Relaxed structures from a DFT study of Mo on C's site in SiC (P63mc)

They can include metastable forms and reference structures, such as a clean host or a free molecule. Learned potentials proposed many of the starting structures, and made any amorphous part.

A periodic cell (C47MoSi48, charge -2, atomic moments summing to 1.1 μB), relaxed in r2SCAN:
96
Lattice="0 0 10.0772 9.2335 5.3309 0 0 10.6619 0" pbc="T T T"
Si 1.525 2.667 0.008
Si 4.625 2.671 0.022
Si 0 5.329 0.013
Si 3.083 5.34 0.03
Si 6.159 5.333 0.013
Si 9.226 5.342 0.006
Si 1.537 7.986 0.023
Si 7.691 13.318 0.029
C 7.491 8.114 1.737
C 1.568 2.715 1.879
C 4.619 2.673 1.901
C 6.155 5.332 1.9
C 3.078 5.351 1.909
C 1.534 7.99 1.902
C 4.59 8.004 1.879
C 3.085 10.657 1.88
C 6.137 10.681 1.879
C 9.23 10.663 1.899
C 7.678 13.317 1.909
C 9.209 15.936 1.875
Si 9.037 7.214 1.975
Si 3.064 1.78 2.521
Si 4.608 4.448 2.533
Si 3.072 7.12 2.53
Si 6.125 7.118 2.516
Si 1.53 9.78 2.522
Si 4.614 9.773 2.514
Si 7.67 9.792 2.517
Si 6.14 12.435 2.531
Si 9.222 12.44 2.532
Si 1.542 4.449 2.554
Si 7.689 15.094 2.554
Mo 0.715 1.372 3.926
C 4.611 4.44 4.426
C 1.596 4.566 4.449
C 3.108 7.142 4.423
C 6.186 7.1 4.398
C 7.718 9.749 4.398
C 1.549 9.752 4.426
C 4.625 9.768 4.41
C 3.099 12.44 4.428
C 6.141 12.393 4.423
C 9.231 12.442 4.425
C 7.613 14.991 4.45
Si 7.941 7.852 4.894
Si 6.149 5.329 5.034
Si 1.544 7.997 5.048
Si 4.659 7.999 5.022
Si 6.176 10.622 5.023
Si 9.23 10.668 5.033
Si 4.618 13.323 5.048
Si 3.117 5.389 5.057
Si 3.083 10.658 5.052
Si 7.664 13.261 5.057
Si 1.646 2.875 5.229
Si 9.105 15.796 5.226
C 0.002 5.33 6.927
C 3.098 5.343 6.948
C 6.155 5.327 6.928
C 1.543 7.983 6.94
C 4.626 7.993 6.91
C 7.738 7.971 6.885
C 3.076 10.662 6.931
C 6.162 10.654 6.91
C 4.63 13.329 6.941
C 7.695 13.302 6.948
C 1.593 2.719 7.061
C 9.214 15.92 7.061
Si 6.181 8.87 7.496
Si 1.537 0.89 7.562
Si 3.125 3.581 7.624
Si 1.548 6.211 7.569
Si 4.63 6.228 7.568
Si 7.69 6.219 7.569
Si 0 8.832 7.622
Si 3.084 8.879 7.555
Si 9.232 8.889 7.571
Si 4.625 11.548 7.554
Si 7.695 11.533 7.567
Si 6.168 14.212 7.569
C 7.672 6.221 9.445
C 3.068 8.884 9.45
C 6.115 8.911 9.374
C 9.221 8.905 9.448
C 4.614 11.561 9.45
C 3.106 3.574 9.492
C 1.543 6.212 9.463
C 4.622 6.227 9.464
C 1.548 11.547 9.457
C 7.692 11.545 9.463
C 6.165 14.218 9.464
C 9.232 14.184 9.49
Si 7.643 8.025 9.992
Si 4.612 8.008 10.068
Si 3.078 10.662 10.076
Si 6.144 10.661 10.068

A periodic cell (C47MoSi48, charge -1, atomic moments summing to 0.4 μB), relaxed in r2SCAN:
96
Lattice="0 0 10.0772 9.2335 5.3309 0 0 10.6619 0" pbc="T T T"
Si 0.008 0.023 0.009
Si 0.001 5.335 0.011
Si 1.547 7.99 0.026
Si 4.612 8.002 0.019
Si 7.719 7.992 0.009
Si 3.082 10.661 0.011
Si 6.154 10.672 0.027
Si 7.697 13.32 0.019
C 1.716 2.768 1.767
Si 0.164 1.871 1.937
C 0 5.335 1.898
C 3.09 5.347 1.88
C 6.129 5.315 1.861
C 1.559 7.983 1.908
C 4.614 8.004 1.898
C 7.66 8.054 1.901
C 0.033 10.603 1.901
C 3.082 10.66 1.898
C 6.154 10.686 1.907
C 4.637 13.33 1.881
C 7.701 13.321 1.898
Si 4.608 4.437 2.509
Si 7.681 4.446 2.503
Si 1.556 4.463 2.512
Si 0.011 7.112 2.53
Si 3.093 7.104 2.528
Si 6.151 7.094 2.503
Si 4.626 9.78 2.53
Si 3.104 12.444 2.512
Si 6.159 12.454 2.528
Si 1.557 9.75 2.553
Si 7.683 9.801 2.553
Mo 8.406 6.631 3.862
C 3.032 1.763 4.396
C 1.505 4.411 4.396
C 4.605 4.435 4.405
C 7.688 4.448 4.418
C 0.012 7.117 4.424
C 3.107 7.073 4.424
C 6.157 7.099 4.418
C 1.616 9.675 4.449
C 4.63 9.78 4.425
C 7.648 9.891 4.449
C 6.139 12.481 4.423
Si 1.308 2.534 4.912
Si 4.572 2.667 5.026
Si 0.003 5.345 5.04
Si 3.058 5.293 5.026
Si 4.636 7.999 5.05
Si 3.091 10.658 5.039
Si 7.706 13.341 5.05
Si 6.136 5.319 5.062
Si 1.577 7.94 5.061
Si 6.126 10.723 5.062
Si 7.589 8.207 5.236
Si 0.129 10.466 5.234
C 1.492 2.638 6.883
C 4.606 2.662 6.91
C 3.07 5.324 6.91
C 6.155 5.33 6.933
C 1.543 7.973 6.949
C 4.611 7.998 6.94
C 3.079 10.659 6.929
C 9.232 10.665 6.929
C 7.694 13.322 6.94
C 6.138 10.677 6.95
C 7.648 8.047 7.059
C 0.021 10.597 7.058
Si 3.057 3.542 7.503
Si 0.003 3.563 7.574
Si 1.541 6.204 7.57
Si 4.608 6.218 7.557
Si 7.699 6.222 7.563
Si 0.007 8.836 7.626
Si 3.072 8.883 7.57
Si 6.116 8.915 7.626
Si 1.548 11.548 7.574
Si 7.69 11.546 7.57
Si 4.604 11.559 7.57
Si 6.15 14.208 7.557
C 3.111 3.573 9.386
C 4.617 6.23 9.448
C 6.165 14.21 9.448
C 0.018 3.579 9.45
C 1.544 6.218 9.462
C 7.683 6.213 9.456
C 0.007 8.864 9.498
C 3.076 8.887 9.464
C 6.141 8.901 9.498
C 7.695 11.548 9.464
C 1.569 11.553 9.45
C 4.618 11.556 9.463
Si 1.583 2.691 10.006
Si 4.62 2.672 10.067
Si 3.085 5.331 10.067
Si 6.146 5.325 10.065

A periodic cell (C47MoSi48, charge +1, atomic moments summing to 0.8 μB), relaxed in r2SCAN:
96
Lattice="0 0 10.0772 9.2335 5.3309 0 0 10.6619 0" pbc="T T T"
Si 0.004 5.337 0.008
Si 1.55 7.988 0.023
Si 4.604 8.005 0.007
Si 3.085 10.663 0.007
Si 6.154 10.676 0.023
Si 7.696 13.312 0.007
C 1.706 2.762 1.75
C 0.007 5.338 1.894
C 3.097 5.35 1.88
C 6.144 5.324 1.876
C 1.554 7.995 1.908
C 4.609 8.016 1.888
C 7.708 8.03 1.889
C 0.035 10.657 1.889
C 3.087 10.664 1.894
C 6.162 10.676 1.908
C 4.643 13.334 1.88
C 7.708 13.311 1.888
Si 0.204 1.895 2.07
Si 4.612 4.44 2.517
Si 1.56 4.481 2.504
Si 0.016 7.109 2.531
Si 3.087 7.109 2.531
Si 6.113 7.111 2.488
Si 1.567 9.762 2.548
Si 4.625 9.787 2.531
Si 7.699 9.804 2.548
Si 3.121 12.438 2.504
Si 6.161 12.447 2.531
Si 7.676 15.066 2.489
Mo 8.304 6.573 3.842
C 3.032 1.764 4.39
C 1.505 4.41 4.39
C 4.601 4.434 4.41
C 7.684 4.437 4.412
C 0.009 7.113 4.424
C 3.099 7.079 4.422
C 6.146 7.101 4.412
C 1.595 9.698 4.447
C 4.625 9.779 4.424
C 7.658 9.86 4.447
C 6.141 12.471 4.422
Si 1.369 2.567 4.932
Si 4.579 2.664 5.03
Si 0.003 5.343 5.046
Si 3.059 5.3 5.03
Si 3.09 10.658 5.046
Si 6.119 5.309 5.078
Si 1.568 7.947 5.062
Si 4.618 8.005 5.057
Si 6.128 10.712 5.062
Si 7.703 13.323 5.057
Si 7.579 8.193 5.257
Si 0.112 10.463 5.256
C 1.49 2.637 6.881
C 4.608 2.661 6.91
C 0 5.332 6.933
C 3.07 5.325 6.91
C 6.156 5.331 6.941
C 1.542 7.977 6.947
C 4.609 7.999 6.941
C 3.079 10.661 6.933
C 6.14 10.674 6.947
C 7.694 13.319 6.941
C 7.651 8.038 7.064
C 0.014 10.603 7.063
Si 3.066 3.547 7.499
Si 0.003 3.565 7.574
Si 1.542 6.207 7.569
Si 4.606 6.219 7.56
Si 7.693 6.218 7.573
Si 0.006 8.829 7.619
Si 3.069 8.884 7.57
Si 6.111 8.917 7.619
Si 1.551 11.547 7.573
Si 7.69 11.543 7.57
Si 4.608 11.559 7.569
Si 6.151 14.206 7.56
C 3.12 3.578 9.385
C 1.556 0.899 9.457
C 0.017 3.563 9.457
C 1.546 6.217 9.462
C 4.622 6.232 9.451
C 7.697 6.22 9.47
C 0.007 8.858 9.494
C 3.073 8.89 9.461
C 6.136 8.904 9.494
C 7.697 11.543 9.461
C 4.619 11.557 9.462
C 6.169 14.214 9.451
Si 1.608 2.705 9.975
Si 4.628 2.672 10.064
Si 3.09 5.338 10.064
Si 6.151 5.328 10.068
Si 7.689 8.011 10.053
Si 0.009 10.65 10.053

A periodic cell (C47MoSi48, charge +3, atomic moments summing to 0.8 μB), relaxed in r2SCAN:
96
Lattice="0 0 10.0772 9.2335 5.3309 0 0 10.6619 0" pbc="T T T"
Si 6.155 5.309 0.006
Si 4.612 7.979 0.015
Si 3.08 10.64 0.006
Si 4.624 13.31 0.016
C 0 10.468 1.793
C 1.549 2.638 1.914
C 0 5.282 1.933
C 3.142 5.343 1.872
C 6.165 5.306 1.897
C 1.545 7.948 1.892
C 4.623 7.98 1.903
C 7.685 7.968 1.914
C 3.07 10.636 1.896
C 6.093 10.674 1.871
C 4.613 13.312 1.904
C 7.69 13.278 1.892
Si 0 1.51 2.178
Si 1.657 4.502 2.449
Si 7.575 9.832 2.449
Si 4.639 4.417 2.532
Si 0 7.097 2.545
Si 3.091 7.103 2.531
Si 6.13 7.067 2.546
Si 1.563 9.711 2.507
Si 4.592 9.748 2.532
Si 3.103 12.398 2.547
Si 6.142 12.434 2.531
Si 7.669 15.041 2.509
Mo 9.231 8.518 3.651
C 4.619 4.428 4.424
C 1.563 4.474 4.433
C 7.694 4.461 4.401
C -0.001 7.134 4.428
C 3.061 7.101 4.42
C 6.094 7.084 4.436
C 1.542 9.795 4.399
C 4.612 9.759 4.425
C 7.669 9.806 4.431
C 3.14 12.415 4.435
C 6.176 12.43 4.424
Si 0 10.607 5.043
Si 3.115 5.338 5.076
Si 6.143 5.317 5.062
Si 0.001 5.419 5.115
Si 1.54 8 5.055
Si 4.579 7.992 5.068
Si 3.092 10.648 5.061
Si 6.118 10.669 5.076
Si 4.656 13.324 5.068
Si 7.693 13.329 5.056
Si 1.735 2.673 5.18
Si 7.496 8.005 5.184
C 0 0.024 6.911
C 3.083 5.325 6.95
C 6.155 5.318 6.939
C 1.543 7.99 6.928
C 4.61 7.991 6.946
C 3.079 10.65 6.938
C 4.625 13.322 6.946
C 7.691 13.32 6.929
C 1.562 2.661 6.996
C 0 5.326 6.959
C 7.672 7.992 6.999
C 6.151 10.655 6.95
Si 0.001 8.859 7.537
Si 0.002 3.549 7.573
Si 3.111 3.558 7.599
Si 1.549 6.217 7.578
Si 4.625 6.217 7.575
Si 7.68 6.201 7.575
Si 3.076 8.876 7.577
Si 6.125 8.889 7.601
Si 1.556 11.533 7.574
Si 4.611 11.548 7.574
Si 7.687 11.547 7.579
Si 6.16 14.206 7.578
C 0.002 8.834 9.416
C 0.002 3.535 9.466
C 3.089 3.543 9.484
C 1.544 6.195 9.472
C 4.631 6.211 9.46
C 7.699 6.196 9.462
C 3.078 8.867 9.468
C 6.148 8.875 9.484
C 1.538 11.527 9.462
C 4.606 11.542 9.46
C 7.693 11.526 9.472
C 6.16 14.198 9.468
Si 0.001 10.586 9.992
Si 1.544 2.651 10.053
Si 0.001 5.306 10.07
Si 3.101 5.326 10.063
Si 1.543 7.971 10.075
Si 7.691 7.982 10.053
Si 6.134 10.658 10.063
Si 7.692 13.302 10.076

A periodic cell (C47MoSi48, charge +4), relaxed in r2SCAN:
96
Lattice="0 0 10.0772 9.2335 5.3309 0 0 10.6619 0" pbc="T T T"
Si 6.156 5.309 0.006
Si 1.546 7.975 -0.001
Si 4.614 7.979 0.013
Si 3.079 10.64 0.006
Si 4.623 13.311 0.013
Si 7.689 13.306 -0.001
C 0 10.483 1.813
C 1.53 2.651 1.911
C -0.001 5.305 1.923
C 3.148 5.349 1.873
C 6.168 5.312 1.899
C 1.548 7.955 1.893
C 4.631 7.983 1.902
C 7.706 7.983 1.912
C 3.067 10.641 1.898
C 6.086 10.68 1.871
C 4.607 13.317 1.902
C 7.686 13.284 1.893
Si 0 1.519 2.228
Si 1.651 4.512 2.384
Si 7.578 9.843 2.389
Si 4.643 4.418 2.531
Si 0 7.112 2.538
Si 3.095 7.111 2.531
Si 6.135 7.069 2.548
Si 1.564 9.714 2.509
Si 4.589 9.749 2.531
Si 3.099 12.401 2.547
Si 6.138 12.441 2.531
Si 7.669 15.044 2.511
Mo 0 3.294 3.644
C 1.565 4.446 4.446
C 4.621 4.424 4.421
C 7.691 4.451 4.405
C -0.001 7.133 4.423
C 3.067 7.097 4.42
C 6.105 7.078 4.434
C 1.544 9.785 4.403
C 4.611 9.755 4.423
C 7.663 9.781 4.439
C 3.13 12.409 4.433
C 6.169 12.427 4.422
Si 3.129 5.339 5.074
Si 6.143 5.312 5.068
Si 0 5.442 5.127
Si 1.55 7.989 5.062
Si 4.585 7.989 5.069
Si 0.001 10.515 5.086
Si 3.092 10.643 5.067
Si 6.103 10.67 5.075
Si 4.65 13.32 5.069
Si 7.684 13.318 5.062
Si 1.733 2.661 5.182
Si 7.497 7.997 5.186
C 0.001 0.013 6.925
C 3.08 5.319 6.946
C 6.155 5.315 6.94
C 1.544 7.986 6.932
C 4.612 7.987 6.945
C 3.079 10.646 6.94
C 6.155 10.649 6.947
C 4.622 13.318 6.945
C 7.691 13.316 6.932
C 1.556 2.652 6.992
C 0.001 5.326 6.961
C 7.679 7.984 6.996
Si 0.002 3.545 7.57
Si 3.109 3.552 7.597
Si 1.554 6.218 7.579
Si 4.626 6.214 7.574
Si 7.678 6.195 7.58
Si 0.001 8.847 7.551
Si 3.079 8.873 7.58
Si 6.127 8.882 7.599
Si 1.558 11.526 7.58
Si 4.61 11.545 7.573
Si 7.682 11.548 7.579
Si 6.157 14.203 7.58
C 0.002 8.838 9.428
C 0.002 3.541 9.457
C 3.086 3.543 9.482
C 1.547 6.198 9.47
C 4.632 6.21 9.46
C 7.701 6.198 9.466
C 3.08 8.868 9.469
C 6.151 8.874 9.483
C 1.537 11.529 9.466
C 4.605 11.542 9.459
C 7.69 11.529 9.47
C 6.158 14.199 9.469
Si 1.538 2.653 10.041
Si 0.001 5.314 10.049
Si 7.697 7.984 10.042
Si 0.001 10.594 10.003
Si 3.103 5.327 10.053
Si 6.132 10.658 10.054

A periodic cell (C47MoSi48, charge -1, atomic moments summing to 0.7 μB), relaxed in r2SCAN:
96
Lattice="0 0 10.0772 9.2335 5.3309 0 0 10.6619 0" pbc="T T T"
Si 1.537 2.665 0.036
Si 9.232 5.34 0.036
Si 7.704 7.99 0.036
C 1.533 2.664 1.935
C 3.091 5.342 1.869
C 6.156 5.332 1.879
C 9.23 5.341 1.938
C 1.537 7.985 1.872
C 4.603 8.005 1.866
C 7.703 7.989 1.939
C 3.073 10.664 1.884
C 6.144 10.665 1.871
C 9.232 10.658 1.882
C 4.631 13.333 1.87
C 7.693 13.309 1.866
Si 3.095 1.787 2.503
Si 4.62 4.445 2.512
Si 1.556 4.457 2.501
Si 3.075 7.112 2.51
Si 6.133 7.115 2.501
Si 1.532 9.757 2.509
Si 4.607 9.776 2.512
Si 7.677 9.778 2.508
Si 6.155 12.434 2.51
Si 9.23 12.43 2.512
Si 7.687 15.079 2.499
Si 0.001 1.778 2.829
C 4.634 4.455 4.408
C 1.618 4.585 4.373
C 3.069 7.124 4.402
C 5.996 7.111 4.37
C 1.573 9.675 4.387
C 4.586 9.786 4.408
C 7.626 9.856 4.386
C 3.223 12.443 4.377
C 6.155 12.42 4.402
C 9.228 12.409 4.408
C 7.606 14.954 4.366
Si 1.883 2.881 4.985
Si 3.134 5.391 5.032
Si 6.189 5.351 5.024
Si 1.538 7.94 5.036
Si 4.545 8.026 5.032
Si 7.404 8.107 4.975
Si 9.231 10.621 5.028
Si 3.041 10.681 5.029
Si 6.106 10.688 5.036
Si 7.678 13.244 5.032
Si 4.687 13.347 5.033
Si 9.17 15.663 4.977
Mo 0.061 1.794 5.524
C 0.001 5.336 6.914
C 3.093 5.347 6.923
C 6.151 5.327 6.913
C 1.536 7.984 6.925
C 4.603 8.005 6.923
C 3.083 10.659 6.915
C 6.143 10.663 6.924
C 4.637 13.332 6.924
C 7.694 13.308 6.923
C 1.602 2.701 6.952
C 7.654 8.011 6.957
C 9.226 15.942 6.958
Si 1.546 6.216 7.549
Si 3.068 8.883 7.549
Si 7.689 11.54 7.549
Si 4.618 11.557 7.549
Si 0 3.587 7.562
Si 3.107 3.571 7.562
Si 4.624 6.231 7.55
Si 7.669 6.203 7.553
Si 6.149 8.886 7.558
Si 1.57 11.531 7.567
Si 6.169 14.214 7.55
Si 9.231 14.203 7.56
C 1.542 6.213 9.443
C 4.627 6.228 9.442
C 3.071 8.89 9.443
C 7.695 11.541 9.442
C 4.612 11.555 9.444
C 6.168 14.219 9.442
C 1.536 0.894 9.466
C 0.005 3.548 9.464
C 3.089 3.56 9.462
C 7.702 6.223 9.462
C 0.002 8.883 9.461
C 6.157 8.886 9.46
Si 4.626 2.673 10.068
Si 0.001 5.326 10.074
Si 3.09 5.336 10.067
Si 6.162 5.334 10.071
Si 1.536 7.99 10.069
Si 4.613 8.005 10.066
Si 3.075 10.665 10.076
Si 6.149 10.661 10.068
Si 7.7 13.318 10.066

A periodic cell (C47MoSi48, charge -2), relaxed in r2SCAN:
96
Lattice="0 0 10.0772 9.2335 5.3309 0 0 10.6619 0" pbc="T T T"
Si 0.006 0.09 0.04
Si -0.001 5.337 0.011
Si 1.542 7.999 0.027
Si 4.62 7.999 0.02
Si 7.774 7.958 0.04
Si 3.083 10.658 0.01
Si 6.159 10.664 0.028
Si 7.699 13.329 0.019
Si 0.134 1.854 1.827
C 1.714 2.765 1.794
C 6.118 5.308 1.849
C 3.085 5.346 1.881
C 1.558 7.978 1.908
C 4.607 7.997 1.898
C 7.628 8.071 1.93
C 0.032 10.566 1.93
C 3.08 10.655 1.9
C 6.15 10.688 1.908
C 9.229 10.666 1.901
C 4.633 13.325 1.881
C 7.691 13.318 1.898
Si 4.602 4.434 2.502
Si 7.678 4.449 2.504
Si 1.552 4.455 2.514
Si 0.005 7.116 2.528
Si 3.09 7.101 2.523
Si 6.153 7.089 2.504
Si 4.627 9.773 2.528
Si 3.095 12.444 2.514
Si 6.156 12.452 2.524
Si 1.553 9.742 2.559
Si 7.674 9.801 2.56
Mo 8.41 6.634 3.82
C 3.041 1.761 4.399
C 1.508 4.42 4.399
C 4.605 4.435 4.403
C 7.69 4.451 4.417
C 0.015 7.122 4.424
C 3.11 7.076 4.425
C 6.161 7.098 4.417
C 4.636 9.78 4.424
C 6.143 12.482 4.425
C 1.623 9.675 4.455
C 7.652 9.896 4.455
Si 1.312 2.536 4.907
Si 4.575 2.667 5.026
Si 3.06 5.295 5.026
Si 0.005 5.35 5.039
Si 4.645 7.998 5.049
Si 3.097 10.657 5.038
Si 7.71 13.349 5.049
Si 6.142 5.322 5.056
Si 1.58 7.945 5.065
Si 6.131 10.723 5.066
Si 7.603 8.201 5.227
Si 0.13 10.483 5.225
C 1.494 2.64 6.882
C 4.606 2.662 6.912
C 0 5.339 6.926
C 3.07 5.323 6.912
C 6.152 5.329 6.925
C 4.615 7.999 6.94
C 3.084 10.658 6.925
C 7.696 13.325 6.94
C 1.545 7.976 6.953
C 6.14 10.677 6.954
C 7.653 8.047 7.053
C 0.023 10.601 7.051
Si 3.054 3.54 7.513
Si 0.005 3.566 7.574
Si 1.541 6.207 7.573
Si 4.609 6.218 7.557
Si 7.697 6.22 7.56
Si 0.008 8.846 7.635
Si 3.076 8.884 7.573
Si 6.125 8.911 7.636
Si 1.552 11.548 7.574
Si 7.693 11.549 7.573
Si 4.606 11.558 7.574
Si 6.15 14.209 7.557
C 0.022 3.598 9.438
C 3.099 3.566 9.396
C 4.611 6.228 9.445
C 7.66 6.2 9.435
C 1.589 11.548 9.438
C 6.16 14.206 9.445
C 1.542 6.223 9.464
C 0.006 8.884 9.506
C 3.08 8.884 9.465
C 6.157 8.891 9.507
C 4.621 11.552 9.465
C 7.696 11.553 9.465
Si 1.552 2.673 10.029
Si 4.614 2.668 10.069
Si 3.079 5.328 10.069
Si 6.139 5.322 10.057

A periodic cell (C47MoSi48, charge -2, atomic moments summing to 1.2 μB), relaxed in r2SCAN:
96
Lattice="0 0 10.0772 9.2335 5.3309 0 0 10.6619 0" pbc="T T T"
Si 0.009 0.015 -0.001
Si 0.001 5.329 0.011
Si 6.158 5.332 0
Si 1.543 7.987 0.028
Si 4.609 8.003 0.024
Si 7.713 7.996 0.001
Si 3.077 10.663 0.011
Si 6.149 10.67 0.029
Si 7.697 13.318 0.023
C 1.728 2.773 1.745
C 0.003 5.331 1.897
C 3.097 5.348 1.88
C 6.151 5.327 1.881
C 1.557 7.983 1.908
C 4.613 8.005 1.902
C 7.659 8.053 1.868
C 0.032 10.601 1.866
C 3.08 10.664 1.897
C 6.153 10.684 1.907
C 4.642 13.335 1.88
C 7.702 13.319 1.902
Si 0.179 1.877 1.978
Si 4.619 4.444 2.515
Si 7.706 4.449 2.521
Si 1.561 4.456 2.514
Si 0.009 7.108 2.532
Si 3.091 7.105 2.529
Si 6.166 7.114 2.521
Si 4.622 9.781 2.532
Si 3.101 12.451 2.514
Si 6.159 12.451 2.529
Si 1.544 9.76 2.551
Si 7.686 9.784 2.552
Mo 8.534 6.708 3.92
C 3.047 1.77 4.397
C 1.518 4.42 4.397
C 4.613 4.44 4.409
C 0.003 7.106 4.426
C 3.091 7.071 4.421
C 6.127 7.116 4.429
C 1.615 9.662 4.447
C 4.617 9.778 4.426
C 7.636 9.899 4.447
C 6.128 12.469 4.421
C 7.688 15.075 4.428
Si 1.296 2.527 4.897
Si 4.576 2.669 5.023
Si 0.003 5.334 5.033
Si 3.061 5.295 5.023
Si 4.612 7.995 5.048
Si 3.081 10.663 5.032
Si 7.691 13.322 5.048
Si 6.158 5.332 5.052
Si 1.567 7.934 5.057
Si 6.115 10.719 5.057
Si 7.577 8.212 5.235
Si 0.124 10.457 5.232
C 1.498 2.642 6.888
C 4.608 2.664 6.91
C 3.072 5.324 6.91
C 6.156 5.331 6.93
C 1.539 7.968 6.947
C 4.601 7.999 6.942
C 3.075 10.658 6.926
C 6.131 10.676 6.948
C 9.229 10.662 6.926
C 7.689 13.313 6.941
C 7.636 8.053 7.066
C 0.019 10.583 7.064
Si 3.057 3.541 7.503
Si 0.001 3.557 7.567
Si 1.54 6.2 7.567
Si 4.611 6.217 7.557
Si 7.701 6.223 7.557
Si 0.002 8.828 7.625
Si 3.065 8.883 7.57
Si 6.107 8.915 7.626
Si 1.542 11.549 7.566
Si 7.686 11.54 7.57
Si 4.6 11.56 7.567
Si 6.151 14.211 7.557
C 0.015 3.578 9.442
C 3.114 3.574 9.384
C 7.687 6.214 9.449
C 1.567 11.551 9.442
C 1.546 6.214 9.461
C 4.622 6.23 9.452
C 0.004 8.853 9.492
C 3.071 8.886 9.465
C 6.13 8.904 9.493
C 7.692 11.544 9.465
C 4.615 11.558 9.462
C 6.168 14.215 9.452
Si 1.579 2.689 9.999
Si 4.621 2.675 10.069
Si 3.088 5.329 10.069

A periodic cell (C91MoSi92, charge +2), relaxed in r2SCAN:
184
Lattice="1.5389 7.9964 10.0772 10.7724 7.9964 0 -9.2335 10.6619 0" pbc="T T T"
Si 6.154 5.338 0.005
Si -1.545 7.988 0.009
Si 1.541 7.99 0.007
Si 4.617 8.001 0
Si -3.08 10.655 0.002
Si -0.004 10.653 0.004
Si -1.539 13.319 0
Si 1.537 13.317 0
C 1.686 2.751 1.767
C 6.099 10.698 1.849
C 0.001 5.339 1.884
C 3.096 5.35 1.88
C -4.623 7.995 1.884
C -1.543 7.993 1.894
C 1.545 7.996 1.891
C 4.631 8.005 1.891
C 7.729 8.015 1.92
C -6.149 10.657 1.88
C -3.077 10.656 1.887
C -0.004 10.656 1.889
C 3.067 10.659 1.885
C 9.229 10.698 1.896
C -4.593 13.331 1.883
C -1.536 13.313 1.886
C 1.54 13.312 1.885
C 4.604 13.33 1.877
C 7.686 13.336 1.889
C 0.002 15.924 1.851
C -3.066 16.001 1.893
C 3.078 15.982 1.882
C 1.567 18.637 1.894
Si 0.194 1.891 2.117
Si -1.542 4.484 2.533
Si 1.556 4.488 2.493
Si -3.086 7.117 2.521
Si 0.002 7.118 2.519
Si 3.086 7.117 2.518
Si 6.152 7.106 2.541
Si -4.61 9.767 2.516
Si -1.54 9.769 2.52
Si 1.532 9.772 2.519
Si 4.591 9.776 2.518
Si 7.576 9.842 2.464
Si -6.11 12.43 2.492
Si -3.07 12.428 2.517
Si 0 12.428 2.521
Si 3.075 12.431 2.518
Si 6.139 12.465 2.515
Si -4.61 15.108 2.515
Si -1.548 15.076 2.52
Si 1.554 15.074 2.518
Si 4.616 15.099 2.515
Si 0.001 17.631 2.467
Si 3.11 17.747 2.53
Mo 0.368 19.757 3.642
C 1.501 4.419 4.385
C -0.005 7.113 4.413
C 3.062 7.095 4.411
C -4.618 9.774 4.409
C -1.543 9.773 4.413
C 1.536 9.772 4.413
C 4.612 9.768 4.411
C 7.63 9.764 4.4
C -6.197 12.417 4.384
C -3.095 12.434 4.41
C -0.009 12.433 4.414
C 3.073 12.434 4.412
C 6.149 12.44 4.41
C 9.203 12.491 4.429
C -4.633 15.092 4.406
C -1.544 15.097 4.413
C 1.539 15.09 4.412
C 4.623 15.09 4.409
C 7.682 15.121 4.415
C -0.038 17.712 4.405
C 3.106 17.715 4.425
C -3.104 17.751 4.424
Si -0.013 5.348 5.041
Si -1.546 8.001 5.037
Si 1.531 7.998 5.034
Si 4.596 7.988 5.04
Si -3.081 10.657 5.037
Si -0.005 10.658 5.035
Si 3.07 10.661 5.035
Si 6.129 10.678 5.049
Si -4.638 13.32 5.03
Si -1.55 13.316 5.038
Si 1.532 13.313 5.038
Si 4.609 13.324 5.034
Si -6.169 15.977 5.031
Si -3.092 15.972 5.042
Si 6.147 15.998 5.04
Si 4.622 18.639 5.039
Si 3.037 21.3 4.988
Si 7.663 13.362 5.051
Si 3.09 15.948 5.05
Si 0.002 15.951 5.057
Si -1.599 18.62 5.091
Si 9.139 10.787 5.166
Si 1.601 18.51 5.169
C 1.535 7.994 6.923
C -3.084 10.659 6.926
C -0.005 10.659 6.925
C 3.078 10.662 6.923
C 6.154 10.66 6.926
C -4.636 13.319 6.912
C -1.55 13.321 6.925
C 1.533 13.324 6.925
C 4.615 13.332 6.917
C 7.683 13.334 6.936
C 10.766 13.325 6.928
C -6.172 15.981 6.914
C -3.086 15.984 6.925
C -0.004 15.978 6.937
C 3.075 15.978 6.935
C 6.151 15.997 6.928
C 9.23 15.992 6.927
C -4.621 18.65 6.924
C -1.542 18.651 6.944
C 4.609 18.653 6.922
C 3.029 21.292 6.883
C 1.541 18.62 6.993
C -0.028 21.34 6.989
Si -0.004 8.884 7.546
Si 3.076 8.881 7.541
Si -1.546 11.548 7.55
Si 1.533 11.55 7.542
Si 4.623 11.561 7.533
Si -7.7 16.88 7.549
Si 6.146 19.542 7.548
Si 4.596 22.199 7.532
Si 7.666 11.57 7.59
Si -3.091 14.206 7.553
Si -0.009 14.201 7.562
Si 3.076 14.205 7.56
Si 6.148 14.225 7.56
Si 9.226 14.221 7.559
Si 1.538 16.84 7.596
Si -4.626 16.87 7.551
Si -1.546 16.863 7.569
Si 4.613 16.876 7.561
Si 7.691 16.88 7.556
Si -3.09 19.546 7.564
Si -0.008 19.539 7.569
Si 3.079 19.531 7.572
Si 1.53 22.215 7.565
C 3.084 8.888 9.438
C -1.544 11.553 9.45
C 1.545 11.554 9.44
C 4.655 11.574 9.409
C -3.088 14.21 9.447
C -4.623 16.875 9.445
C 6.141 19.548 9.436
C 1.541 22.198 9.444
C 4.601 22.204 9.431
C 3.077 24.873 9.447
C -0.006 14.21 9.454
C 3.079 14.212 9.453
C 6.161 14.226 9.453
C 9.237 14.219 9.461
C -1.543 16.874 9.456
C 1.536 16.865 9.474
C 4.615 16.88 9.454
C 7.699 16.884 9.459
C 10.777 16.885 9.45
C -3.078 19.547 9.453
C -0.004 19.54 9.456
C 3.074 19.542 9.455
C -1.538 22.22 9.47
Si 1.543 7.991 10.041
Si -0.004 10.669 10.041
Si 3.131 10.693 9.969
Si 7.675 18.67 10.044
Si 1.539 23.968 10.048
Si -1.546 13.332 10.075
Si 1.537 13.333 10.07
Si 4.626 13.339 10.066
Si -3.084 15.987 10.073
Si 9.244 16 10.068
Si -4.614 18.65 10.066
Si 4.611 18.655 10.075
Si -3.068 21.325 10.073
Si 6.145 21.321 10.064
Si 4.615 23.979 10.067
